Relaxed structures: amorphous Fe64P20Co16

A learned potential made each cell by melting and quenching, and DFT then relaxed it at 0 K.

A cell of the glass, with its volume free (16 Co, 64 Fe and 20 P atoms), relaxed in r2SCAN:
100
Lattice="10.5351 0 0 0 10.5351 0 0 0 10.5351" pbc="T T T"
Fe 8.442 1.584 0.412
Fe 0.579 1.581 0.537
Fe 1.038 9.269 0.486
Fe 2.535 3.088 0.741
P 2.245 5.359 0.661
Co 3.54 8.952 0.686
Fe 4.379 4.714 0.909
P 6.059 6.166 0.907
P 9.028 3.736 1.05
Fe 6.791 3.953 1.088
P 5.142 10.503 1.117
Fe 6.05 8.362 1.15
P 9.931 7.141 1.376
Co 9.451 10.195 1.383
Fe 4.935 2.338 1.844
Fe 0.495 4.342 1.771
Fe 1.584 7.046 1.768
Fe 7.99 6.159 2.031
Fe 4.066 6.88 2.129
Fe 3.092 0.622 2.21
Fe 7.059 0.267 2.379
Fe 8.174 8.508 2.37
Fe 9.673 2.031 2.583
P 1.444 2.293 2.568
P 2.313 9 2.597
Fe 0.766 0.115 2.754
Co 7.338 2.48 2.937
Fe 2.699 4.837 3
Fe 4.591 9.218 3.045
Fe 0.043 8.451 3.146
Fe 5.716 4.806 3.203
Co 8.752 4.354 3.328
Fe 10.511 5.981 3.495
Fe 6.175 7.19 3.593
Fe 3.296 2.42 3.796
Fe 9.072 10.446 3.932
Co 0.551 3.641 4.087
P 5.5 2.625 4.152
Fe 2.212 7.401 4.24
Co 6.691 9.34 4.309
P 4.148 6.153 4.448
Fe 4.78 0.464 4.614
Fe 8.777 7.552 4.667
Co 2.544 10.1 4.659
Fe 0.743 1.309 4.823
Co 9.158 2.443 4.871
P 7.383 5.839 4.989
Fe 7.283 1.056 5.087
Co 7.102 3.729 5.168
Co 4.175 4.097 5.249
Fe 1.695 5.245 5.221
Co 4.517 8.332 5.242
Fe 0.206 9.375 5.388
Fe 9.47 4.944 5.652
P 0.256 7.045 5.663
P 8.256 9.32 5.917
Fe 2.99 1.995 6.209
Fe 5.625 2.122 6.396
Co 6.842 7.557 6.393
Fe 2.215 8.409 6.482
Fe 0.426 3.025 6.643
Fe 9.45 0.612 6.697
Fe 3.451 6.183 6.669
P 3.726 10.254 6.662
Fe 6.075 10.007 6.77
Fe 8.319 2.801 7.002
P 2.482 4.088 6.955
Fe 1.407 0.369 7.064
Fe 7.459 5.189 7.429
Fe 0.887 5.808 7.571
P 5.459 6.149 7.591
Fe 4.553 3.929 7.706
Fe 9.194 6.982 7.664
Fe 4.604 8.221 7.658
P 9.566 4.522 8.011
Co 8.092 9.198 8.122
Co 4.509 1.199 8.247
Fe 0.456 8.728 8.329
Fe 7.475 0.888 8.444
P 6.354 2.856 8.374
P 2.488 7.236 8.486
Fe 2.235 2.479 8.721
Fe 10.079 2.085 8.752
Fe 2.896 9.414 8.919
Fe 2.874 4.984 9.129
Fe 6.784 7.449 9.126
P 1.299 0.421 9.309
Fe 5.355 9.7 9.403
Fe 8.123 3.447 9.485
Fe 5.93 4.956 9.472
Co 9.668 10.421 9.481
Fe 0.367 4.176 9.82
P 4.362 3.035 9.904
Fe 0.634 6.682 9.919
Fe 8.598 5.741 10.031
Fe 4.315 7.082 9.98
Fe 9.083 8.119 10.066
Fe 3.383 0.879 10.347
Co 6.063 1.582 10.357
Fe 7.473 9.89 10.515

A cell of the glass, with its volume free (16 Co, 64 Fe and 20 P atoms), relaxed in r2SCAN:
100
Lattice="10.5293 0 0 0 10.5293 0 0 0 10.5293" pbc="T T T"
P 6.659 5.508 0.089
Fe 9.367 6.251 0.056
Fe 3.923 5.903 0.18
Fe 6.343 7.791 0.288
Fe 10.049 10.383 0.34
Fe 7.474 10.166 0.738
Fe 2.587 8.086 0.843
Fe 4.419 9.835 0.839
Fe 1.998 10.512 1.172
P 9.02 8.198 1.292
Co 5.805 1.465 1.42
P 2.02 4.829 1.403
Fe 6.68 3.749 1.745
Fe 8.53 1.829 1.798
Fe 1.73 2.6 1.848
Fe 10.279 4.227 1.818
Co 4.048 3.757 1.868
P 3.73 1.398 2.049
Co 8.295 5.779 2.034
Fe 0.469 6.522 1.966
Fe 5.58 5.879 2.066
P 4.624 7.979 2.106
P 10.482 0.721 2.538
Fe 0.65 8.957 2.509
Fe 3.092 6.381 2.701
Fe 6.936 8.043 2.724
Co 8.807 9.84 2.773
P 6.858 0.352 3.012
P 8.468 3.687 3.214
Fe 4.701 10.191 3.323
Fe 2.01 0.72 3.475
Fe 9.23 7.522 3.505
Co 6.512 2.572 3.778
Fe 10.402 2.569 3.845
Fe 1.801 4.429 3.829
Fe 2.846 8.707 3.87
Fe 4.562 4.75 4.042
Fe 7.056 5.336 4.041
Co 3.783 2.377 4.08
Co 9.924 5.285 4.184
Co 1.084 7.192 4.202
Fe 8.526 1.142 4.407
Fe 5.21 7.28 4.37
Fe 7.09 9.404 4.801
Fe 0.335 10.041 4.794
P 7.683 7.242 5.092
Fe 5.673 0.911 5.25
Fe 3.082 6.526 5.267
Fe 3.091 0.135 5.51
Fe 1.672 2.093 5.486
Fe 8.279 3.569 5.524
P 4.822 9.277 5.461
P 0.06 3.748 5.792
Fe 9.998 7.822 5.783
Fe 5.76 3.473 5.878
Co 2.945 4.071 6.007
Fe 1.015 5.81 6.173
Fe 10.014 1.442 6.348
P 4.015 2.079 6.277
P 8.758 10.082 6.252
P 4.612 5.451 6.491
Co 6.722 5.813 6.453
Co 7.457 1.695 6.567
Fe 1.888 8.318 6.617
Fe 9.091 5.515 6.663
P 1.473 0.158 7.016
Fe 4.644 7.674 6.952
Fe 6.492 9.906 7.134
Fe 8.134 8.068 7.169
Fe 4.126 10.193 7.685
Fe 1.25 3.826 7.856
Fe 5.601 1.746 8.048
Co 2.704 1.827 7.986
Fe 9.016 2.89 7.994
Co 2.812 5.96 7.982
Fe 4.164 3.813 8.142
Fe 6.921 4.012 8.123
Fe 10.416 9.374 8.065
Fe 10.35 6.991 8.229
Fe 8.323 0.308 8.489
P 6.297 8.064 8.526
Fe 0.242 1.216 8.697
Fe 5.304 5.952 8.705
P 9.676 4.916 8.796
Co 7.747 6.283 8.808
P 1.853 7.763 8.985
Fe 4.032 8.222 9.291
Fe 2.169 10.055 9.352
Fe 5.871 10.149 9.487
Fe 8.486 8.585 9.572
Co 6.919 1.92 9.95
Fe 2.752 3.767 10.021
Fe 1.159 5.736 10.009
Fe 4.135 1.519 10.062
P 9.095 1.809 10.121
Fe 0.238 3.431 10.15
P 1.792 1.721 10.157
Fe 5.349 3.698 10.227
Fe 8.271 3.974 10.368
Co 0.347 8.251 10.505

A cell of the glass, with its volume free (16 Co, 64 Fe and 20 P atoms), relaxed in r2SCAN:
100
Lattice="10.5354 0 0 0 10.5354 0 0 0 10.5354" pbc="T T T"
P 4.214 7.552 0.224
Fe 9.984 5.581 0.271
Fe 7.142 4.929 0.406
P 5.509 3.17 0.561
Fe 1.882 3.832 0.613
Fe 7.914 7.344 0.76
Fe 9.593 3.238 0.878
Fe 2.878 10.472 0.927
P 9.387 9.221 1.146
Fe 5.855 9.008 1.198
P 1.034 6.942 1.281
Fe 3.07 6.13 1.593
Fe 6.993 0.704 1.668
Fe 9.398 0.922 1.685
Fe 5.645 6.653 1.667
Co 1.144 1.698 1.834
Fe 3.595 2.307 1.808
P 4.744 0.351 2.128
Fe 1.004 9.206 2.17
Fe 7.414 3.052 2.331
Fe 5.044 4.373 2.303
P 8.941 4.86 2.315
Fe 9.673 7.111 2.418
Fe 0.691 4.765 2.471
Fe 3.71 8.52 2.529
P 2.804 4.23 2.798
Fe 7.955 9 2.964
Fe 7.136 5.717 3.263
Fe 2.838 0.364 3.409
Fe 9.87 2.843 3.418
Fe 1.68 6.973 3.573
P 5.983 7.749 3.648
Fe 5.695 1.922 3.715
Co 5.887 9.998 3.707
Fe 0.219 0.27 3.845
Co 8.173 1.071 3.821
Fe 4.143 6.045 3.914
Fe 1.66 2.445 4.198
Co 10.307 8.263 4.347
P 5.86 4.23 4.427
Fe 9.934 5.476 4.351
Fe 3.825 3.274 4.554
Co 2.085 9.041 4.623
Fe 8.231 7.217 4.833
Fe 8.044 3.757 4.886
Fe 1.894 4.852 4.952
Fe 4.369 8.653 5.031
P 8.919 9.809 5.046
Fe 4.053 0.881 5.449
Fe 5.828 6.307 5.599
P 1.825 0.688 5.733
Co 6.605 0.764 5.677
Fe 10.179 1.626 5.775
Fe 6.942 8.937 5.81
Fe 0.583 6.775 5.977
Co 3.016 6.999 6.024
Fe 0.42 9.552 6.311
Fe 5.564 2.876 6.396
Fe 10.479 3.988 6.387
P 8.027 2.198 6.473
Co 4.077 4.824 6.474
Co 8.639 5.506 6.479
Fe 2.537 2.827 6.87
Fe 3.019 9.346 7.045
P 5.306 10.145 6.994
Fe 9.251 7.94 7.077
Fe 8.67 0.082 7.156
P 7.168 7.031 7.248
Co 5.198 7.992 7.287
Co 1.884 5.317 7.369
Co 1.086 0.914 7.893
Fe 7.377 3.806 7.876
Co 4.014 1.052 8.005
Co 5.71 5.405 8.057
Fe 1.347 7.923 8.081
Fe 6.648 1.176 8.203
Fe 10.315 5.865 8.216
Fe 9.355 2.177 8.354
Fe 3.61 6.771 8.434
P 10.139 9.546 8.437
Fe 7.577 8.898 8.617
Fe 4.991 3.167 8.802
P 2.968 4.186 8.929
Fe 0.664 3.658 8.965
Co 8.162 6.239 9.008
P 2.626 10.198 9.159
P 8.9 4.17 9.414
Co 4.653 9.3 9.359
Fe 6.091 7.166 9.609
Fe 2.549 1.94 9.793
Fe 1.724 5.972 9.84
Fe 8.835 0.269 9.858
Fe 10.036 7.813 9.935
P 6.639 10.377 10.068
P 0.258 1.785 10.214
Fe 7.444 2.28 10.286
Fe 4.523 5.204 10.324
Fe 4.849 1.14 10.406
Fe 0.657 10.198 10.364
Fe 2.232 8.305 10.489

A cell of the glass, with its volume free (16 Co, 64 Fe and 20 P atoms), relaxed in r2SCAN:
100
Lattice="10.5289 0 0 0 10.5289 0 0 0 10.5289" pbc="T T T"
P 7.584 6.152 0.062
Fe 3.827 7.473 0.104
Fe 5.753 1.792 0.545
Co 1.778 8.837 0.539
P 10.235 8.24 1.019
Fe 3.777 10.352 0.969
Fe 7.161 4.216 1.127
Fe 3.164 5.117 1.074
Fe 8.28 1.925 1.246
Co 6.616 10.206 1.227
Fe 0.113 2.086 1.411
Fe 9.459 6.161 1.366
Co 5.621 6.423 1.386
P 4.866 3.616 1.535
P 5.148 8.629 1.628
P 1.669 0.31 1.691
Fe 0.846 4.467 1.694
Fe 7.453 7.973 1.695
Co 8.968 10.033 1.747
Fe 2.585 2.665 2.024
Fe 1.367 6.871 2.234
Fe 9.1 3.865 2.608
P 6.65 1.373 2.825
Co 3.165 8.641 2.772
Co 0.685 9.284 2.835
Co 7.504 5.855 2.911
P 3.517 6.503 2.95
Fe 5.135 4.985 3.237
Fe 5.027 10.342 3.37
Fe 8.843 1.376 3.508
Fe 4.592 2.341 3.504
Fe 9.248 7.388 3.499
P 0.113 5.435 3.639
Fe 7.323 9.791 3.627
Fe 2.68 0.484 3.669
Fe 5.788 7.752 3.734
Fe 0.536 2.961 3.764
Co 2.643 4.515 3.832
Fe 7.03 3.544 3.924
P 9.446 9.655 4.072
Fe 0.465 0.725 4.653
P 1.805 9.128 4.719
Fe 1.708 6.831 4.78
Co 8.852 5.198 5.022
Fe 6.557 5.765 5.04
Fe 2.458 2.533 5.187
Fe 4.078 6.366 5.277
Fe 3.954 8.963 5.287
P 4.251 0.902 5.351
Fe 6.524 1.675 5.433
Fe 9.05 2.863 5.374
Fe 4.813 3.834 5.44
Co 8.22 8.234 5.52
Fe 0.725 4.581 5.678
Fe 6.136 9.807 5.67
Fe 8.609 0.42 5.788
P 5.948 7.653 6.125
Fe 10.201 6.787 6.309
Fe 10.516 9.39 6.315
Fe 2.334 0.167 6.393
Fe 7.048 3.916 6.532
Co 2.907 4.669 6.617
Co 0.166 1.774 6.752
Co 2.014 8.113 6.76
Fe 7.801 6.312 7.129
Fe 5.372 5.78 7.363
Fe 4.708 0.063 7.485
P 6.978 0.486 7.473
Fe 9.491 4.353 7.518
Co 8.271 2.222 7.684
P 1.17 3.548 7.722
Fe 4.379 8.132 7.738
P 9.019 8.153 7.752
Fe 2.855 2.036 7.928
Fe 6.912 8.868 7.933
P 4.519 3.805 7.955
Fe 1.064 5.809 7.988
Fe 9.225 10.389 8.095
P 0.93 0.246 8.274
Fe 5.82 2.144 8.529
Fe 7.429 4.637 8.82
Fe 0.388 8.51 8.83
Fe 3.386 5.607 8.943
P 2.347 7.578 8.887
Fe 2.796 9.763 8.969
Co 9.434 6.315 9.079
Fe 10.169 2.075 9.272
Co 5.992 7.068 9.354
P 4.207 0.907 9.55
Fe 7.748 0.402 9.814
P 7.659 2.726 9.835
Fe 5.427 9.433 9.799
Fe 1.415 3.786 9.998
Fe 5.353 4.842 10.04
Fe 8.347 8.538 10.016
Fe 3.73 3.054 10.148
Fe 1.975 1.269 10.217
Fe 1.111 6.29 10.425
Fe 10.332 10.417 10.436
Fe 9.515 4.212 10.468
